Relaxed structures: Cmcm YBO3(100) on Fm-3m ZrO2(110)

1 cell of YBO3(100) on 3 of ZrO2(110), with [010] along [1-1-2]; the film is strained by −0.2% and −4.5% in the plane and +1.6% along its normal. The learned potential PET-MAD placed the film on the substrate, for up to three pairs of terminations. DFT then relaxed up to 6 Å on each side of the interface, with the rest of the substrate held and the rest of the film rigid, and the same atoms of each slab alone.

The interface (24 B, 138 O, 24 Y and 33 Zr atoms), relaxed in r2SCAN+rVV10:
219
Lattice="3.5926 5.0807 0 -7.1852 5.0807 0 0 0 56" pbc="T T F"
O -5.389 3.863 7.357
O -1.797 3.863 7.357
O 1.796 3.863 7.357
O -5.389 6.308 7.357
O -1.796 6.308 7.357
O 1.797 6.308 7.357
Zr -3.592 5.079 7.62
Zr 0.001 5.079 7.62
Zr -3.592 10.16 7.62
Zr -1.795 2.539 9.011
Zr -5.387 7.62 9.011
Zr -1.795 7.62 9.011
O 0.001 1.272 9.194
O -3.591 3.796 9.193
O 0.002 3.796 9.193
O -3.592 6.353 9.194
O 0.001 6.353 9.194
O -3.591 8.877 9.193
O -1.796 1.271 10.987
O -5.389 3.819 10.987
O -1.796 3.819 10.987
O 1.797 3.819 10.987
O -5.388 6.352 10.987
O -1.796 6.352 10.987
Zr 0 0 11.061
Zr -3.593 5.081 11.061
Zr 0 5.081 11.061
O 0 1.27 12.776
Zr -1.796 2.54 12.776
Zr 1.796 2.54 12.776
O -3.593 3.81 12.776
O 0 3.81 12.776
O -3.593 6.351 12.776
O 0 6.351 12.776
Zr -1.796 7.621 12.776
O -3.593 8.891 12.776
Zr 0 0 14.572
O -1.796 1.27 14.572
O -5.389 3.811 14.572
O -1.796 3.811 14.572
O 1.796 3.81 14.572
Zr -3.593 5.081 14.572
Zr 0 5.081 14.572
O -5.389 6.351 14.572
O -1.796 6.351 14.572
O 0 1.27 16.369
Zr -1.796 2.54 16.369
Zr 1.796 2.54 16.369
O -3.593 3.81 16.369
O 0 3.81 16.369
O -3.593 6.351 16.369
O 0 6.351 16.369
Zr -1.796 7.621 16.369
O -3.593 8.891 16.369
Zr 0 0 18.165
O -1.796 1.27 18.165
O -5.389 3.811 18.165
O -1.796 3.811 18.165
O 1.796 3.81 18.165
Zr -3.593 5.081 18.165
Zr 0 5.081 18.165
O -5.389 6.351 18.165
O -1.796 6.351 18.165
O 0 1.27 19.961
Zr -1.796 2.54 19.961
Zr 1.796 2.54 19.961
O -3.593 3.81 19.961
O 0 3.81 19.961
O -3.593 6.351 19.961
O 0 6.351 19.961
Zr -1.796 7.621 19.961
O -3.593 8.891 19.961
Zr 0.013 0.041 21.689
O -5.389 3.983 21.708
O -1.803 3.997 21.701
Zr -3.608 5.094 21.703
O -5.411 6.515 21.727
O -1.821 1.44 21.753
Zr 0.006 5.095 21.776
O 1.795 3.967 21.851
O -1.731 6.529 21.852
O 0.012 1.15 23.478
O -3.593 3.742 23.513
O -3.702 6.305 23.51
O -0.142 3.715 23.607
Zr -1.701 7.637 23.64
O -3.483 8.745 23.599
Zr -1.794 2.48 23.659
Zr 1.701 2.524 23.686
O 0.157 6.198 23.699
O 1.696 4.027 25.119
Zr -3.556 5.234 25.157
O -1.751 6.366 25.209
Zr -3.647 10.036 25.15
O -1.96 3.834 25.42
Zr -0.14 5 25.418
O -1.417 1.466 25.471
O -5.511 6.401 25.474
O -5.233 3.976 25.599
O -3.413 6.14 27.282
O -3.853 9.129 27.278
Y -1.823 2.547 27.379
O 1.173 5.323 27.446
O -1.257 4.885 27.491
Y -5.421 5.096 27.633
B 2.447 4.932 27.986
B -2.538 5.261 28.012
O -0.267 1.082 28.146
O -3.396 4.023 28.15
Y -3.638 7.647 29.282
B 0.202 1.705 29.413
O -0.446 2.972 29.433
B -3.879 3.41 29.416
O 2.18 4.396 29.367
Y -0.042 5.099 29.409
O -2.282 5.813 29.381
O -5.537 6.598 29.398
O 0.35 7.22 29.449
O -1.733 8.697 29.388
O -0.233 1.011 30.644
O -3.45 4.109 30.647
B 2.513 4.876 30.771
B -2.605 5.326 30.779
Y -1.842 2.559 31.347
O -1.39 4.905 31.41
Y -5.433 5.104 31.362
O 1.303 5.291 31.412
O -3.417 6.329 31.388
O -3.858 8.948 31.37
O -3.171 2.355 33.127
O -0.514 2.768 33.126
O -5.196 3.766 33.123
O -5.673 6.439 33.125
Y -0.048 5.102 33.187
Y -3.637 7.644 33.183
B 0.705 2.357 33.753
B -0.795 7.849 33.754
O 1.558 3.562 33.889
O -1.648 6.644 33.89
O 0.36 1.867 35.139
Y -1.842 2.561 35.139
O -4.045 3.26 35.14
B 2.025 4.218 35.139
O -1.472 4.702 35.139
Y -5.435 5.103 35.138
O 1.371 5.501 35.139
B -2.118 5.989 35.139
O -3.549 6.175 35.139
O -3.731 9.118 35.14
O 1.557 3.563 36.389
O -1.649 6.642 36.389
B 0.705 2.357 36.525
B -0.796 7.848 36.525
Y -0.047 5.101 37.091
Y -3.638 7.644 37.095
O -3.171 2.356 37.151
O -0.514 2.767 37.151
O -5.196 3.765 37.156
O -5.674 6.438 37.153
Y -1.844 2.561 38.933
O -1.375 4.895 38.874
Y -5.434 5.104 38.929
O 1.282 5.309 38.872
O -3.4 6.306 38.87
O -3.877 8.979 38.871
B 2.501 4.898 39.499
B -2.591 5.309 39.5
O -0.238 1.022 39.636
O -3.445 4.103 39.636
B 0.229 1.678 40.885
O -0.425 2.961 40.885
B -3.914 3.449 40.885
O 2.156 4.407 40.885
Y -0.045 5.102 40.885
O -2.249 5.801 40.886
O -5.527 6.577 40.886
O 0.325 7.243 40.886
Y -3.639 7.643 40.884
O -1.752 8.715 40.886
O -0.239 1.023 42.135
O -3.446 4.102 42.135
B 2.501 4.897 42.271
B -2.592 5.308 42.272
Y -1.844 2.561 42.838
Y -5.434 5.104 42.842
O -1.375 4.897 42.898
O 1.282 5.307 42.897
O -3.4 6.306 42.902
O -3.877 8.979 42.9
O -3.174 2.349 44.631
O -0.513 2.773 44.632
O -5.193 3.776 44.633
Y -0.048 5.102 44.645
O -5.678 6.429 44.633
Y -3.638 7.645 44.641
B 0.695 2.339 45.26
B -0.786 7.864 45.26
O 1.559 3.562 45.389
O -1.651 6.642 45.389
B 2.034 4.237 46.593
O -1.456 4.693 46.598
O 1.354 5.512 46.595
B -2.129 5.97 46.594
O -3.559 6.186 46.595
O -3.723 9.109 46.597
O 0.373 1.884 46.669
O -4.058 3.239 46.669
Y -1.842 2.562 46.796
Y -5.434 5.102 46.795
O 1.627 3.661 47.912
O -1.722 6.545 47.913
B 0.734 2.394 48.082
B -0.826 7.81 48.08
Y -0.049 5.102 48.351
Y -3.64 7.647 48.351
O -0.459 2.909 48.649
O -5.567 6.524 48.649
O 0.365 7.294 48.647
O -1.71 8.762 48.647

The strained slab of Cmcm YBO3(100) alone (24 B, 72 O and 24 Y atoms), relaxed in r2SCAN+rVV10:
120
Lattice="3.5926 5.0807 0 -7.1852 5.0807 0 0 0 34.56" pbc="T T F"
O -1.441 4.764 6.647
O 1.325 5.463 6.647
O -3.519 6.234 6.647
O -3.782 9.074 6.647
Y -1.855 2.573 6.941
Y -5.447 5.114 6.942
B 2.518 4.946 7.214
B -2.634 5.282 7.214
O -0.183 1.126 7.391
O -3.525 4.021 7.391
Y -0.058 5.113 8.506
Y -3.65 7.654 8.506
O 2.155 4.433 8.628
O -2.271 5.794 8.628
B 0.226 1.705 8.699
O -0.449 2.983 8.698
B -3.935 3.442 8.699
O -5.529 6.576 8.698
O 0.332 7.244 8.697
O -1.772 8.733 8.698
O -0.249 1.032 9.906
O -3.459 4.114 9.906
B 2.477 4.888 10.034
B -2.592 5.339 10.033
Y -1.854 2.573 10.644
Y -5.446 5.114 10.647
O -1.386 4.9 10.66
O 1.27 5.327 10.66
O -3.408 6.33 10.66
O -3.892 8.978 10.659
O -3.182 2.365 12.395
O -0.525 2.779 12.394
O -5.207 3.777 12.391
O -5.684 6.449 12.393
Y -0.059 5.112 12.455
Y -3.648 7.655 12.451
B 0.694 2.368 13.021
B -0.806 7.86 13.022
O 1.547 3.573 13.157
O -1.659 6.654 13.158
O 0.348 1.877 14.406
Y -1.853 2.572 14.407
O -4.056 3.271 14.408
B 2.014 4.229 14.407
O -1.483 4.713 14.407
Y -5.446 5.114 14.405
O 1.36 5.512 14.407
B -2.129 6 14.407
O -3.56 6.186 14.407
O -3.742 9.128 14.408
O 1.546 3.574 15.657
O -1.661 6.653 15.657
B 0.694 2.368 15.793
B -0.807 7.859 15.793
O -3.182 2.367 16.419
O -0.525 2.778 16.419
O -5.207 3.776 16.423
Y -0.059 5.112 16.359
O -5.685 6.449 16.421
Y -3.649 7.655 16.363
O -1.386 4.906 18.142
O 1.271 5.319 18.14
O -3.411 6.317 18.137
O -3.888 8.99 18.139
Y -1.855 2.572 18.201
Y -5.445 5.115 18.197
B 2.49 4.909 18.767
B -2.603 5.319 18.768
O -0.249 1.033 18.903
O -3.456 4.114 18.904
B 0.218 1.688 20.153
O -0.437 2.971 20.153
B -3.925 3.459 20.153
O 2.145 4.418 20.153
Y -0.056 5.112 20.153
O -2.26 5.812 20.154
O -5.539 6.588 20.154
O 0.314 7.253 20.154
Y -3.65 7.654 20.152
O -1.763 8.726 20.154
O -0.25 1.034 21.403
O -3.457 4.113 21.403
B 2.49 4.908 21.539
B -2.603 5.318 21.54
Y -1.855 2.572 22.105
Y -5.445 5.114 22.109
O -1.386 4.907 22.166
O 1.271 5.318 22.165
O -3.411 6.316 22.17
O -3.889 8.99 22.168
O -3.185 2.36 23.899
O -0.524 2.784 23.9
O -5.204 3.786 23.901
Y -0.059 5.112 23.912
O -5.689 6.44 23.901
Y -3.649 7.655 23.909
B 0.683 2.35 24.528
B -0.798 7.875 24.528
O 1.548 3.572 24.657
O -1.662 6.653 24.657
O 0.362 1.895 25.937
O -4.069 3.25 25.936
B 2.023 4.248 25.861
O -1.467 4.703 25.866
O 1.343 5.523 25.863
B -2.14 5.981 25.862
O -3.57 6.197 25.863
O -3.734 9.119 25.865
Y -1.853 2.572 26.064
Y -5.445 5.113 26.063
O 1.616 3.672 27.18
O -1.733 6.556 27.181
B -0.837 7.821 27.348
B 0.723 2.405 27.35
Y -0.06 5.113 27.619
Y -3.651 7.658 27.619
O -0.47 2.92 27.917
O -5.579 6.535 27.917
O 0.354 7.305 27.915
O -1.721 8.773 27.915
